Relaxed point defects in SnTa2O6 (C2/c)

Each is one defect in a periodic cell, named by the atoms that it adds and removes. Nearby atoms may have rearranged, and its site needn't be the most stable one. Unless it was free, the lattice is the bulk crystal's, which may come from another functional.

O in place of one Ta atom (O49Sn8Ta15, charge -1), loosely relaxed in r2SCAN:
72
Lattice="8.5167 2.4353 5.527 8.7473 2.4353 -5.5821 0.1153 9.7411 -5.5546" pbc="T T T"
O 6.336 9.555 -7.908
Sn 8.731 6.076 -7.183
Sn 8.772 11.088 -6.955
O 12.593 11.952 -6.465
Ta 5.968 8.491 -6.358
O 7.216 7.165 -6.344
O 4.035 9.581 -6.303
O 11.165 9.723 -6.134
O 14.913 12.4 -5.26
O 7.153 9.395 -5.159
O 6.154 4.938 -5.129
O 10.003 11.872 -5.11
O 1.304 9.452 -5.018
O 9.819 7.284 -4.902
O 4.855 7.59 -4.813
O 13.541 10.061 -4.79
Ta 11.692 11.068 -4.753
Ta 11.474 6.266 -4.717
Ta 3.121 8.606 -4.668
Sn 8.742 3.659 -3.983
Sn 8.323 8.463 -3.809
Ta 14.329 8.636 -3.7
Ta 14.414 13.396 -3.745
O 3.77 5.173 -3.633
Ta 5.672 5.938 -3.627
O 12.378 7.651 -3.615
O 3.631 9.985 -3.56
O 12.503 12.506 -3.63
O 7.38 6.764 -3.35
O 2.437 7.425 -3.398
O 16.056 9.349 -3.408
O 11.179 9.919 -3.395
O 7.404 2.092 -3.328
O 11.038 5.146 -3.252
O 7.768 11.464 -3.195
O 8.81 10.383 -3.05
O 6.619 9.143 -2.483
O 14.788 7.135 -2.411
O 9.858 2.941 -2.267
O 6.081 4.664 -2.309
O 1.152 5.342 -2.306
O 9.698 7.905 -2.282
O 10.081 12.565 -2.264
O 4.89 2.162 -1.97
Ta 11.661 3.715 -1.994
O 4.783 7.058 -2.039
Ta 11.551 8.584 -1.964
O 13.358 9.478 -2.037
O 13.368 4.676 -1.889
Ta 2.853 6.116 -1.932
Ta 3.072 1.31 -1.814
Sn 8.61 6.171 -1.307
Sn 8.993 11.269 -1.215
Ta 14.362 5.993 -0.987
Ta 5.729 8.535 -1.045
O 3.606 4.684 -0.875
O 12.301 7.129 -0.873
O 10.728 9.904 -0.753
Ta 5.617 3.582 -0.698
O 16.027 5.104 -0.699
O 11.03 4.703 -0.452
O 2.338 2.341 -0.435
O 7.302 2.776 -0.419
O 7.302 7.601 -0.44
O 6.064 5.136 0.405
O 9.826 6.939 0.477
O 4.564 2.976 0.725
O 13.413 5.148 0.783
Ta 11.508 6.078 0.817
Sn 8.547 8.448 1.311
Sn 8.566 3.447 1.394
O 11.049 5.093 2.342

O in place of one Ta atom (O49Sn8Ta15, charge -3), loosely relaxed in r2SCAN:
72
Lattice="8.5167 2.4353 5.527 8.7473 2.4353 -5.5821 0.1153 9.7411 -5.5546" pbc="T T T"
O 7.558 11.807 -8.895
O 6.298 9.572 -7.896
Sn 8.812 11.094 -7.014
Sn 8.801 6.169 -6.91
Ta 5.824 8.504 -6.409
O 12.564 11.882 -6.38
O 3.976 9.504 -6.324
O 7.5 7.672 -6.076
O 11.224 9.575 -6.003
O 6.24 5.062 -5.17
O 9.973 6.912 -5.133
O 6.786 9.852 -5.132
O 10.034 11.817 -5.127
O 14.862 12.358 -5.134
O 1.358 9.374 -5.018
Ta 11.683 6.117 -4.673
O 4.965 7.651 -4.724
O 13.536 10.033 -4.693
Ta 11.675 10.978 -4.675
Ta 3.015 8.596 -4.637
O 6.454 10.977 -4.253
Sn 8.789 3.554 -4.158
Sn 8.652 8.44 -4.219
Ta 5.75 6.08 -3.68
Ta 14.411 8.561 -3.722
Ta 14.395 13.439 -3.688
O 3.816 5.199 -3.638
O 12.452 7.649 -3.624
O 7.675 11.454 -3.615
O 12.466 12.481 -3.611
O 3.703 9.954 -3.507
O 7.426 6.903 -3.303
O 16.062 9.361 -3.296
O 11.137 5.102 -3.203
O 2.456 7.473 -3.231
O 11.159 9.953 -3.196
O 6.126 4.712 -2.364
O 14.787 7.093 -2.444
O 9.898 2.915 -2.272
O 1.257 5.259 -2.255
O 9.913 12.512 -2.317
O 9.923 7.676 -2.212
O 6.533 9.493 -2.199
O 4.875 2.136 -1.957
Ta 11.712 3.629 -1.967
O 4.845 7.066 -2.003
Ta 2.896 1.172 -1.877
Ta 2.93 6.077 -1.912
Ta 11.577 8.492 -1.893
O 13.552 9.477 -1.944
O 13.401 4.626 -1.82
Sn 8.42 10.849 -1.549
Sn 8.597 6.181 -1.387
Ta 14.329 6.025 -0.966
Ta 5.719 8.526 -0.956
O 3.75 4.64 -0.907
Ta 5.656 3.584 -0.847
O 12.397 7.024 -0.832
O 15.973 5.163 -0.68
O 7.407 2.874 -0.598
O 2.414 2.228 -0.41
O 11.079 4.666 -0.403
O 7.331 7.599 -0.41
O 11.135 9.563 -0.447
O 6.161 5.115 0.377
O 9.843 6.912 0.525
O 4.696 2.955 0.684
O 13.458 5.194 0.842
Ta 11.512 6.078 0.842
Sn 8.586 3.515 1.246
Sn 8.56 8.419 1.372
O 11.049 5.076 2.376

O in place of one Ta atom (O49Sn8Ta15, charge -5), loosely relaxed in r2SCAN:
72
Lattice="8.5167 2.4353 5.527 8.7473 2.4353 -5.5821 0.1153 9.7411 -5.5546" pbc="T T T"
O 7.577 11.761 -8.86
O 6.331 9.492 -8.049
Sn 8.798 11.079 -6.935
Sn 8.838 6.179 -6.838
Ta 5.87 8.514 -6.492
O 3.919 9.418 -6.405
O 12.539 11.831 -6.433
O 7.441 7.562 -6.181
O 11.214 9.546 -6.042
O 6.372 9.804 -5.256
O 14.878 12.365 -5.268
O 6.302 4.933 -5.181
O 10.042 6.838 -5.218
O 9.997 11.765 -5.095
O 1.394 9.334 -5.027
O 4.921 7.511 -4.795
O 13.529 10.032 -4.787
Ta 11.673 6.106 -4.703
Ta 3.103 8.524 -4.668
Ta 11.643 10.946 -4.689
Sn 8.768 3.519 -4.147
Sn 7.822 9.151 -3.936
Ta 14.428 13.404 -3.77
O 3.823 5.131 -3.655
Ta 5.742 5.962 -3.743
O 12.453 7.607 -3.677
Ta 14.398 8.615 -3.723
O 12.497 12.445 -3.678
O 3.695 9.905 -3.544
O 16.066 9.391 -3.419
O 7.323 6.928 -3.332
O 2.493 7.409 -3.276
O 11.139 5.045 -3.23
O 11.101 9.919 -3.245
O 7.747 11.504 -3.217
O 6.303 9.32 -2.472
O 6.146 4.64 -2.375
O 9.896 2.835 -2.255
O 1.244 5.248 -2.301
O 14.74 7.362 -2.298
O 9.995 12.507 -2.257
O 9.951 7.63 -2.224
O 13.422 9.491 -2.08
O 4.933 2.08 -2
Ta 11.695 3.601 -1.999
O 4.82 6.979 -1.996
Ta 3.011 1.185 -1.887
Ta 2.935 6.025 -1.916
Ta 11.59 8.444 -1.937
O 13.392 4.541 -1.794
Sn 8.558 6.199 -1.595
Sn 8.767 10.965 -1.286
Ta 14.481 5.914 -1.11
Ta 5.678 8.479 -1.006
O 3.754 4.576 -0.932
O 12.444 6.978 -0.878
Ta 5.688 3.544 -0.797
O 7.405 2.812 -0.493
O 16.094 5.133 -0.451
O 7.338 7.63 -0.536
O 11.08 9.527 -0.497
O 2.47 2.161 -0.422
O 11.075 4.613 -0.439
O 6.12 5.09 0.384
O 9.883 6.879 0.501
O 4.708 2.847 0.648
O 13.503 5.146 0.772
Ta 11.546 6.038 0.764
Sn 8.62 8.388 1.311
Sn 8.599 3.56 1.445
O 11.11 5.04 2.323
O 6.797 3.011 2.62

O in place of one Ta atom (O49Sn8Ta15, charge -7), loosely relaxed in r2SCAN:
72
Lattice="8.5167 2.4353 5.527 8.7473 2.4353 -5.5821 0.1153 9.7411 -5.5546" pbc="T T T"
O 11.286 11.325 -8.08
O 6.379 9.588 -7.914
Sn 9.019 11.282 -7.109
Sn 8.852 6.132 -6.891
Ta 5.89 8.65 -6.299
O 4.01 9.507 -6.336
O 12.742 11.993 -6.286
O 7.517 7.561 -6.108
O 11.32 9.58 -6.027
O 6.293 5.036 -5.19
O 10.142 11.876 -5.194
O 10 6.914 -5.125
O 6.648 9.771 -5.148
O 15.016 12.367 -5.138
O 1.383 9.37 -4.955
Ta 11.735 6.16 -4.673
O 4.95 7.616 -4.7
O 13.625 10.07 -4.726
Ta 11.772 11.024 -4.722
Sn 8.537 8.53 -4.352
Ta 3.012 8.625 -4.435
Sn 8.762 3.625 -4.339
O 3.864 10.28 -3.811
Ta 5.781 6.043 -3.725
O 12.489 7.685 -3.679
Ta 14.461 8.613 -3.666
Ta 14.497 13.421 -3.691
O 3.991 5.063 -3.611
O 2.403 6.914 -3.646
O 12.573 12.495 -3.612
O 7.493 2.161 -3.392
O 7.445 6.963 -3.355
O 7.702 11.85 -3.388
O 16.143 9.346 -3.313
O 11.216 10.009 -3.258
O 11.214 5.168 -3.208
O 14.824 7.087 -2.463
O 9.668 3.388 -2.262
O 6.265 4.78 -2.327
O 6.501 9.542 -2.278
O 10.078 12.565 -2.295
O 1.276 5.239 -2.181
O 9.989 7.765 -2.232
Ta 11.684 3.477 -2.14
O 4.98 2.181 -1.986
Ta 2.988 6.089 -1.959
O 4.843 7.111 -2.03
O 13.569 9.433 -2.017
O 13.423 4.584 -1.87
Ta 11.655 8.601 -1.891
Ta 3.039 1.194 -1.844
Sn 8.399 10.921 -1.779
Sn 8.707 6.247 -1.452
O 3.776 4.643 -0.953
Ta 14.322 5.958 -1.036
Ta 5.8 8.559 -0.97
O 12.46 7.062 -0.852
Ta 5.753 3.625 -0.816
O 7.444 2.882 -0.56
O 15.995 5.179 -0.643
O 11.195 4.665 -0.483
O 7.404 7.641 -0.479
O 11.199 9.712 -0.527
O 2.479 2.259 -0.415
O 6.174 5.16 0.382
O 9.937 6.931 0.522
O 4.769 2.97 0.671
O 13.532 5.158 0.792
Ta 11.584 6.003 0.776
Sn 8.639 3.567 1.368
Sn 8.75 8.458 1.422
O 11.152 5.078 2.351

O in place of one Ta atom (O49Sn8Ta15, charge +2, atomic moments summing to 0.9 μB), loosely relaxed in r2SCAN:
72
Lattice="8.5167 2.4353 5.527 8.7473 2.4353 -5.5821 0.1153 9.7411 -5.5546" pbc="T T T"
O 7.611 11.631 -8.851
O 6.313 9.531 -7.891
O 10.006 12.415 -7.718
Sn 8.741 6.209 -6.836
Ta 5.681 8.328 -6.617
Sn 9.079 11.183 -6.416
O 12.646 11.913 -6.441
O 4.083 9.559 -6.286
O 10.878 9.906 -6.257
O 7.285 7.574 -5.919
O 14.93 12.354 -5.308
O 6.09 5.036 -5.212
O 8.187 9.867 -5.249
O 9.832 7.044 -5.055
O 1.36 9.465 -5.007
O 10.17 12.066 -4.966
O 13.471 9.933 -4.865
O 4.839 7.588 -4.832
Ta 11.6 6.142 -4.688
Ta 11.847 11.022 -4.706
Ta 3.106 8.577 -4.598
Sn 8.362 8.247 -4.133
Sn 8.75 3.51 -3.831
Ta 14.372 8.48 -3.792
Ta 14.471 13.39 -3.792
O 3.727 5.142 -3.579
Ta 5.628 5.943 -3.639
O 12.361 7.617 -3.615
O 12.562 12.415 -3.587
O 3.692 9.929 -3.499
O 2.383 7.377 -3.403
O 11.065 9.895 -3.429
O 11.045 5.02 -3.27
O 7.377 6.681 -3.318
O 15.906 9.415 -3.278
O 6.735 11.513 -3.312
O 7.983 11.485 -3.182
O 6.802 9.107 -2.626
O 14.735 7.074 -2.472
O 6.073 4.619 -2.36
O 9.613 7.879 -2.42
O 1.137 5.323 -2.248
O 10.089 12.513 -2.233
O 4.777 7.098 -2.08
O 13.359 9.44 -2.098
O 4.882 2.156 -2.022
Ta 11.376 8.521 -2.028
Ta 11.733 3.675 -1.941
Ta 2.819 6.123 -1.895
Ta 3.113 1.295 -1.814
O 13.344 4.659 -1.815
Sn 8.502 6.105 -1.382
Ta 5.824 8.559 -1.179
Sn 8.971 11.192 -1.137
Ta 14.393 6.006 -0.961
O 12.197 7.134 -0.885
Ta 5.735 3.519 -0.775
O 3.621 4.78 -0.813
O 10.806 9.843 -0.752
O 16.029 5.165 -0.666
O 7.364 2.674 -0.562
O 2.343 2.351 -0.502
O 11.005 4.69 -0.458
O 7.263 7.552 -0.456
O 6.228 5.07 0.33
O 9.783 6.884 0.53
O 4.62 2.925 0.654
O 13.456 5.154 0.799
Ta 11.498 6.129 0.753
Sn 8.503 8.404 1.362
Sn 9.055 3.876 1.628
O 10.982 4.944 2.24

O in place of one Ta atom (O49Sn8Ta15, charge -2, atomic moments summing to 0.8 μB), loosely relaxed in r2SCAN:
72
Lattice="8.5167 2.4353 5.527 8.7473 2.4353 -5.5821 0.1153 9.7411 -5.5546" pbc="T T T"
O 6.324 9.555 -7.92
Sn 8.704 6.058 -7.219
Sn 8.787 11.111 -6.959
O 12.584 11.946 -6.456
Ta 5.956 8.474 -6.368
O 7.233 7.162 -6.346
O 4.027 9.562 -6.31
O 11.152 9.704 -6.103
O 7.125 9.395 -5.195
O 14.879 12.424 -5.248
O 6.129 4.988 -5.121
O 10.03 11.924 -5.131
O 1.345 9.443 -5.032
O 9.836 7.284 -4.88
O 4.902 7.616 -4.771
O 13.544 10.076 -4.796
Ta 11.495 6.266 -4.727
Ta 3.102 8.625 -4.658
Ta 11.684 11.061 -4.745
Sn 8.759 3.642 -4.061
Sn 8.333 8.485 -3.835
Ta 14.322 8.62 -3.732
Ta 14.399 13.415 -3.711
O 3.757 5.185 -3.629
Ta 5.665 5.985 -3.623
O 12.415 7.648 -3.647
O 12.474 12.504 -3.615
O 3.674 10.001 -3.544
O 16.06 9.34 -3.419
O 11.209 9.93 -3.357
O 7.406 2.103 -3.346
O 11.058 5.153 -3.253
O 7.395 6.783 -3.342
O 2.446 7.465 -3.34
O 8.884 10.409 -3.295
O 7.76 11.399 -3.268
O 6.66 9.155 -2.46
O 14.796 7.144 -2.429
O 9.867 2.95 -2.278
O 6.068 4.68 -2.312
O 1.156 5.335 -2.292
O 9.706 7.91 -2.264
O 10.007 12.495 -2.177
O 4.866 2.152 -1.969
Ta 11.67 3.716 -2.008
O 4.79 7.075 -2.014
O 13.396 9.459 -2.042
O 13.385 4.662 -1.861
Ta 2.843 6.123 -1.929
Ta 11.567 8.575 -1.94
Ta 2.993 1.24 -1.82
Sn 8.616 6.185 -1.317
Sn 8.763 11.132 -1.197
Ta 14.311 6.049 -0.986
Ta 5.731 8.558 -1.035
O 3.615 4.683 -0.887
O 12.318 7.09 -0.875
Ta 5.604 3.563 -0.728
O 16.002 5.266 -0.659
O 10.96 9.756 -0.614
O 11.032 4.72 -0.459
O 2.342 2.343 -0.444
O 7.308 2.788 -0.448
O 7.297 7.608 -0.423
O 6.068 5.134 0.38
O 9.824 6.943 0.494
O 4.578 2.973 0.718
O 13.399 5.168 0.813
Ta 11.499 6.065 0.836
Sn 8.535 8.452 1.306
Sn 8.533 3.419 1.421
O 11.013 5.053 2.341

O in place of one Ta atom (O49Sn8Ta15, charge -4, atomic moments summing to 0.8 μB), loosely relaxed in r2SCAN:
72
Lattice="8.5167 2.4353 5.527 8.7473 2.4353 -5.5821 0.1153 9.7411 -5.5546" pbc="T T T"
O 7.574 11.764 -8.855
O 6.33 9.494 -8.044
Sn 8.856 6.167 -6.855
Sn 8.793 11.066 -6.924
Ta 5.888 8.498 -6.497
O 3.94 9.43 -6.403
O 12.53 11.84 -6.435
O 7.438 7.527 -6.219
O 11.2 9.561 -6.05
O 14.885 12.364 -5.266
O 6.296 4.929 -5.183
O 10.039 6.845 -5.227
O 6.422 9.767 -5.232
O 1.365 9.318 -5.051
O 9.982 11.773 -5.085
O 4.894 7.501 -4.813
O 13.521 10.027 -4.786
Ta 11.663 6.112 -4.696
Ta 3.133 8.512 -4.666
Ta 11.637 10.959 -4.691
Sn 8.773 3.521 -4.112
Sn 7.775 9.141 -3.838
Ta 14.431 13.4 -3.77
O 3.826 5.13 -3.654
Ta 5.74 5.945 -3.733
O 12.446 7.615 -3.675
Ta 14.396 8.612 -3.716
O 12.501 12.45 -3.683
O 3.65 9.923 -3.569
O 16.061 9.4 -3.444
O 7.308 6.963 -3.349
O 2.496 7.403 -3.295
O 11.102 9.922 -3.253
O 11.121 5.053 -3.225
O 7.787 11.416 -3.133
O 6.231 9.333 -2.465
O 6.164 4.645 -2.374
O 9.885 2.832 -2.255
O 1.24 5.259 -2.322
O 14.757 7.307 -2.331
O 10.018 12.501 -2.254
O 9.948 7.629 -2.24
O 13.431 9.473 -2.071
O 4.938 2.09 -1.996
Ta 11.681 3.613 -1.988
O 4.814 6.971 -1.998
Ta 3.044 1.201 -1.878
Ta 2.933 6.03 -1.907
Ta 11.582 8.445 -1.948
O 13.383 4.557 -1.806
Sn 8.567 6.201 -1.587
Sn 8.869 11.054 -1.256
Ta 14.477 5.911 -1.099
Ta 5.662 8.469 -0.987
O 3.759 4.582 -0.928
O 12.437 6.997 -0.872
Ta 5.69 3.549 -0.779
O 7.349 7.653 -0.562
O 10.992 9.59 -0.56
O 7.409 2.809 -0.463
O 16.104 5.119 -0.463
O 2.479 2.167 -0.42
O 11.063 4.618 -0.439
O 6.131 5.093 0.386
O 9.879 6.879 0.49
O 4.71 2.855 0.659
O 13.502 5.145 0.762
Ta 11.549 6.045 0.769
Sn 8.63 8.384 1.306
Sn 8.605 3.59 1.41
O 11.111 5.041 2.321
O 6.846 2.908 2.592

O in place of one Ta atom (O49Sn8Ta15, charge -6, atomic moments summing to 0.8 μB), loosely relaxed in r2SCAN:
72
Lattice="8.5167 2.4353 5.527 8.7473 2.4353 -5.5821 0.1153 9.7411 -5.5546" pbc="T T T"
O 11.216 11.327 -8.093
O 6.373 9.6 -7.888
Sn 9.008 11.258 -7.133
Sn 8.853 6.131 -6.883
Ta 5.884 8.642 -6.29
O 3.995 9.507 -6.333
O 12.764 11.985 -6.32
O 7.515 7.56 -6.103
O 11.331 9.581 -6.033
O 6.306 5.023 -5.184
O 10.161 11.886 -5.219
O 9.995 6.913 -5.122
O 6.623 9.739 -5.1
O 15.017 12.351 -5.101
O 1.351 9.346 -5.001
Ta 11.736 6.164 -4.673
O 4.916 7.593 -4.72
O 13.647 10.079 -4.749
Ta 11.786 11.024 -4.74
Sn 8.537 8.533 -4.361
Ta 2.996 8.61 -4.436
Sn 8.771 3.632 -4.306
O 3.889 10.224 -3.772
Ta 5.781 6.043 -3.729
O 2.41 6.9 -3.663
O 12.486 7.684 -3.679
Ta 14.467 8.62 -3.665
Ta 14.487 13.423 -3.674
O 3.993 5.054 -3.602
O 12.564 12.493 -3.615
O 7.736 11.852 -3.453
O 7.488 2.162 -3.385
O 7.429 6.987 -3.348
O 16.15 9.347 -3.308
O 11.216 10.015 -3.272
O 11.214 5.141 -3.225
O 14.824 7.084 -2.461
O 9.645 3.4 -2.254
O 6.261 4.789 -2.32
O 10.041 12.523 -2.271
O 1.282 5.248 -2.181
O 9.971 7.782 -2.23
Ta 11.663 3.473 -2.132
O 6.734 9.633 -2.13
O 4.952 2.174 -1.975
Ta 2.999 6.089 -1.96
O 4.857 7.16 -2.048
O 13.565 9.434 -2.024
O 13.416 4.596 -1.875
Ta 11.646 8.607 -1.904
Ta 3.032 1.185 -1.839
Sn 8.398 11.092 -1.794
Sn 8.709 6.237 -1.46
O 3.781 4.649 -0.95
Ta 14.293 5.973 -1.041
Ta 5.843 8.567 -0.953
O 12.461 7.065 -0.853
Ta 5.746 3.627 -0.815
O 15.995 5.151 -0.661
O 7.443 2.881 -0.562
O 11.154 9.72 -0.551
O 11.196 4.66 -0.482
O 7.386 7.59 -0.451
O 2.477 2.255 -0.424
O 6.175 5.142 0.397
O 9.939 6.919 0.524
O 4.76 2.961 0.668
O 13.531 5.154 0.794
Ta 11.588 5.996 0.785
Sn 8.665 3.585 1.266
Sn 8.769 8.437 1.439
O 11.132 5.056 2.347

O in place of one Sn atom (O49Sn7Ta16, charge +2, atomic moments summing to 1.7 μB), loosely relaxed in r2SCAN:
72
Lattice="8.5167 2.4353 5.527 8.7473 2.4353 -5.5821 0.1153 9.7411 -5.5546" pbc="T T T"
O 7.625 11.813 -8.747
O 6.372 9.623 -7.939
O 10.17 12.41 -7.752
Sn 8.761 6.163 -6.937
Sn 8.856 11.109 -6.884
Ta 5.844 8.512 -6.499
O 3.925 9.446 -6.415
O 12.602 11.871 -6.388
O 7.506 7.716 -6.088
O 11.204 9.538 -6.021
O 1.308 9.065 -5.313
O 6.21 5.13 -5.229
O 6.265 9.955 -5.157
O 14.954 12.378 -5.207
O 9.978 6.898 -5.053
O 9.965 11.739 -5.109
O 4.932 7.644 -4.75
O 13.569 10.04 -4.77
Ta 3.035 8.518 -4.673
Ta 11.664 10.912 -4.738
Ta 11.644 6.122 -4.628
Sn 8.7 8.411 -4.221
Ta 14.243 13.332 -3.819
Ta 5.772 6.109 -3.724
Ta 14.423 8.563 -3.714
Ta 5.772 10.967 -3.673
O 12.516 12.483 -3.685
O 7.904 3.235 -3.645
O 3.839 5.186 -3.629
O 12.484 7.621 -3.648
O 3.889 10.051 -3.635
O 7.443 6.914 -3.336
O 16.072 9.366 -3.333
O 11.165 5.092 -3.157
O 2.542 7.504 -3.194
O 11.174 9.981 -3.19
O 7.605 11.654 -3.152
O 14.828 7.085 -2.455
O 6.156 4.674 -2.39
O 6.236 9.516 -2.396
O 1.294 5.241 -2.255
O 9.891 7.75 -2.299
O 13.542 4.554 -1.999
O 4.886 6.995 -1.971
O 13.54 9.456 -2.006
O 4.896 2.133 -1.947
Ta 11.598 3.61 -1.917
Ta 2.965 6.002 -1.919
Ta 11.59 8.494 -1.932
Ta 3.068 1.28 -1.808
Sn 8.64 6.181 -1.469
Sn 8.682 11.618 -1.389
Ta 14.27 6.097 -0.965
Ta 5.712 8.455 -0.959
Ta 5.716 3.659 -0.89
O 12.387 6.953 -0.892
O 3.789 4.546 -0.828
O 7.392 2.792 -0.5
O 15.877 5.235 -0.528
O 7.398 7.699 -0.533
O 11.123 4.625 -0.389
O 11.21 9.446 -0.402
O 2.491 2.203 -0.334
O 6.161 5.083 0.372
O 9.84 6.895 0.494
O 13.471 5.181 0.814
O 4.869 2.74 0.857
Ta 11.5 6.112 0.858
Sn 8.649 3.593 1.274
Sn 8.585 8.422 1.343
O 11.093 5.099 2.379
O 9.905 2.889 3.14

O in place of one Sn atom (O49Sn7Ta16, charge -2), loosely relaxed in r2SCAN:
72
Lattice="8.5167 2.4353 5.527 8.7473 2.4353 -5.5821 0.1153 9.7411 -5.5546" pbc="T T T"
O 7.558 11.684 -8.779
O 6.264 9.442 -7.951
O 10.112 12.479 -7.702
Sn 8.741 11.06 -7.097
Sn 8.808 6.579 -6.806
Ta 5.727 8.492 -6.461
O 3.891 9.332 -6.406
O 12.624 11.952 -6.368
O 11.275 9.815 -6.123
O 7.466 7.752 -5.943
O 10.422 7.614 -5.614
O 9.374 5.475 -5.286
O 6.18 9.915 -5.152
O 14.967 12.302 -5.188
O 6.222 5.07 -5.149
O 1.39 9.205 -5.054
Ta 11.381 6.035 -4.854
O 9.992 11.815 -4.933
O 4.924 7.552 -4.697
O 13.615 9.991 -4.713
Ta 11.652 11.022 -4.684
Ta 2.976 8.458 -4.581
Sn 8.521 8.62 -3.947
Ta 5.711 6.053 -3.658
Ta 14.338 8.439 -3.695
Ta 5.716 11.022 -3.673
Ta 14.483 13.418 -3.738
O 3.826 5.114 -3.558
O 12.511 7.56 -3.646
O 3.814 10.003 -3.589
O 12.523 12.462 -3.628
O 7.405 11.745 -3.365
O 11.124 5.125 -3.225
O 7.361 6.938 -3.248
O 2.473 7.359 -3.159
O 11.199 9.896 -3.235
O 16.139 9.18 -3.078
O 1.309 5.107 -2.477
O 14.848 7.042 -2.374
O 9.902 7.633 -2.399
O 6.195 9.469 -2.409
O 6.193 4.656 -2.332
Ta 2.991 1.082 -1.95
O 4.952 2.074 -1.971
Ta 11.563 3.643 -1.957
O 13.517 4.552 -2.003
O 4.803 6.944 -1.898
Ta 11.591 8.424 -1.937
O 13.509 9.369 -1.942
Ta 2.905 5.978 -1.708
Sn 8.603 6.082 -1.499
Sn 8.722 11.058 -1.177
Ta 5.717 3.535 -0.898
Ta 14.377 6.007 -0.883
O 12.387 6.955 -0.851
Ta 5.682 8.472 -0.914
O 3.867 4.49 -0.833
O 15.954 5.152 -0.607
O 7.42 2.809 -0.505
O 7.34 7.582 -0.513
O 2.748 2.114 -0.445
O 11.122 4.652 -0.417
O 11.141 9.44 -0.441
O 6.176 5.022 0.431
O 9.847 6.858 0.417
O 4.81 2.734 0.827
O 13.464 5.142 0.806
Ta 11.512 6.091 0.866
Sn 8.55 8.312 1.313
Sn 8.545 3.525 1.401
O 11.055 5.013 2.35
O 9.79 2.806 3.344

O in place of one Sn atom (O49Sn7Ta16, charge -4), loosely relaxed in r2SCAN:
72
Lattice="8.5167 2.4353 5.527 8.7473 2.4353 -5.5821 0.1153 9.7411 -5.5546" pbc="T T T"
O 7.494 11.702 -8.861
O 6.268 9.47 -8.018
O 10.118 12.483 -7.79
Sn 8.725 11.047 -7.233
Ta 5.842 8.473 -6.503
O 12.605 11.821 -6.463
O 3.916 9.391 -6.431
Sn 8.569 5.88 -6.286
O 7.524 7.741 -6.234
O 11.238 9.489 -6.035
O 6.091 5.058 -5.296
O 14.92 12.318 -5.274
O 6.23 9.93 -5.21
O 10.134 6.96 -5.131
O 1.443 9.259 -5.111
O 10.048 11.752 -5.048
O 13.63 9.981 -4.839
Ta 11.702 10.931 -4.779
Ta 11.724 6.062 -4.704
O 5.055 7.578 -4.733
Ta 3.042 8.525 -4.658
O 7.899 6.208 -4.228
Sn 8.64 8.27 -4.009
Ta 14.462 8.507 -3.753
Ta 14.433 13.361 -3.822
O 3.923 5.123 -3.656
Ta 5.972 6.14 -3.673
O 12.503 7.563 -3.673
Ta 5.821 10.987 -3.695
O 12.482 12.417 -3.667
O 3.876 10.015 -3.641
O 7.479 11.794 -3.431
O 11.174 5.039 -3.254
O 16.074 9.259 -3.313
O 11.217 9.88 -3.272
O 2.545 7.43 -3.219
O 14.805 7.028 -2.498
O 7.034 7.435 -2.524
O 6.238 4.646 -2.435
O 1.376 5.126 -2.306
O 9.919 7.657 -2.266
O 6.207 9.706 -2.325
O 13.49 4.585 -2.07
O 4.904 2.094 -1.989
O 4.821 6.93 -1.986
Ta 11.627 8.462 -1.951
O 13.541 9.383 -2.023
Ta 2.988 1.142 -1.919
Ta 11.599 3.576 -1.938
Ta 2.971 5.961 -1.915
Sn 8.634 6.201 -1.255
Sn 8.721 11.075 -1.236
Ta 5.756 3.568 -0.978
Ta 14.358 6.019 -0.965
Ta 5.859 8.343 -1.038
O 3.86 4.509 -0.876
O 12.353 6.928 -0.937
O 15.975 5.198 -0.682
O 7.433 2.795 -0.597
O 11.116 4.64 -0.459
O 11.23 9.474 -0.451
O 2.53 2.201 -0.445
O 7.455 7.681 -0.206
O 6.188 5.026 0.325
O 9.9 6.915 0.512
O 13.451 5.118 0.723
O 4.875 2.725 0.763
Ta 11.581 6.114 0.849
Sn 8.667 3.508 1.308
Sn 8.611 8.355 1.604
O 11.111 5.011 2.294
O 9.815 2.815 3.263

O in place of one Sn atom (O49Sn7Ta16, charge +1, atomic moments summing to 0.9 μB), loosely relaxed in r2SCAN:
72
Lattice="8.5167 2.4353 5.527 8.7473 2.4353 -5.5821 0.1153 9.7411 -5.5546" pbc="T T T"
O 7.628 11.788 -8.771
O 6.377 9.617 -7.934
O 10.149 12.446 -7.72
Sn 8.766 6.169 -6.937
Sn 8.837 11.148 -6.864
Ta 5.849 8.51 -6.48
O 3.93 9.454 -6.413
O 12.591 11.871 -6.392
O 7.516 7.719 -6.087
O 11.191 9.533 -6.027
O 6.257 5.104 -5.214
O 1.39 9.236 -5.206
O 6.259 9.953 -5.166
O 14.929 12.379 -5.191
O 9.974 6.912 -5.058
O 9.947 11.731 -5.084
O 4.965 7.623 -4.76
O 13.562 10.042 -4.778
Ta 3.029 8.563 -4.658
Ta 11.652 10.898 -4.741
Ta 11.644 6.129 -4.635
Sn 8.711 8.416 -4.194
Ta 14.22 13.318 -3.784
O 7.878 3.21 -3.693
Ta 5.781 6.109 -3.734
Ta 14.42 8.555 -3.716
Ta 5.802 11.003 -3.681
O 12.492 12.472 -3.677
O 3.853 5.182 -3.631
O 12.484 7.623 -3.647
O 3.871 10.06 -3.615
O 7.455 6.91 -3.329
O 16.069 9.379 -3.348
O 7.523 11.739 -3.271
O 11.156 5.096 -3.169
O 2.537 7.503 -3.187
O 11.186 9.961 -3.202
O 6.159 4.679 -2.389
O 14.825 7.108 -2.44
O 6.23 9.539 -2.394
O 1.296 5.241 -2.275
O 9.915 7.728 -2.302
O 4.88 2.132 -1.954
O 13.544 4.568 -2.002
O 4.892 7.005 -1.975
O 13.534 9.463 -2.002
Ta 11.605 3.611 -1.934
Ta 2.962 6.02 -1.937
Ta 11.605 8.484 -1.9
Ta 2.995 1.245 -1.813
Sn 8.642 6.172 -1.466
Sn 8.733 11.3 -1.329
Ta 5.708 8.467 -0.962
Ta 5.693 3.647 -0.907
Ta 14.355 6.056 -0.948
O 12.411 6.979 -0.871
O 3.782 4.561 -0.836
O 15.969 5.214 -0.658
O 7.374 2.81 -0.526
O 7.392 7.698 -0.532
O 2.476 2.236 -0.36
O 11.152 4.645 -0.404
O 11.172 9.497 -0.416
O 6.145 5.078 0.374
O 9.86 6.905 0.491
O 4.836 2.746 0.838
O 13.506 5.179 0.807
Ta 11.517 6.109 0.843
Sn 8.584 8.421 1.329
Sn 8.612 3.569 1.375
O 11.093 5.068 2.358
O 9.846 2.84 3.216
